Relaxed structures: Fm-3m Au(100) on P-6m2 WC(10-10)

1 cell of Au(100) on 1 of WC(10-10), with [01-1] along [0001]; the film is strained by −0.1% and −2.6% in the plane and +2.0% along its normal. The learned potential PET-MAD placed the film on the substrate, for up to three pairs of terminations. DFT then relaxed up to 6 Å on each side of the interface, with the rest of the substrate held and the rest of the film rigid, and the same atoms of each slab alone.

The interface (Au6C5W5), relaxed in r2SCAN+rVV10:
16
Lattice="2.8329 0 0 0 2.9049 0 0 0 38.4" pbc="T T F"
W 2.83 2.905 7.608
C 1.413 1.452 8.335
W 2.831 1.453 10.039
C 1.411 0 10.895
W 0 0 12.569
C 1.416 1.453 13.408
W 2.832 1.445 15.083
C 1.416 2.9 15.91
W 2.832 0.016 17.596
C 1.415 1.448 18.274
Au 1.411 0.557 20.259
Au 2.822 2.074 22.364
Au 1.401 0.625 24.474
Au 2.815 2.073 26.551
Au 1.395 0.613 28.664
Au 2.813 2.066 30.757

The strained slab of Fm-3m Au(100) alone (Au6), relaxed in r2SCAN+rVV10:
6
Lattice="2.8329 0 0 0 2.9049 0 0 0 24" pbc="T T F"
Au 1.383 0.598 6.84
Au 2.799 2.051 8.88
Au 1.383 0.599 10.953
Au 2.801 2.052 13.049
Au 1.381 0.591 15.162
Au 2.799 2.045 17.255
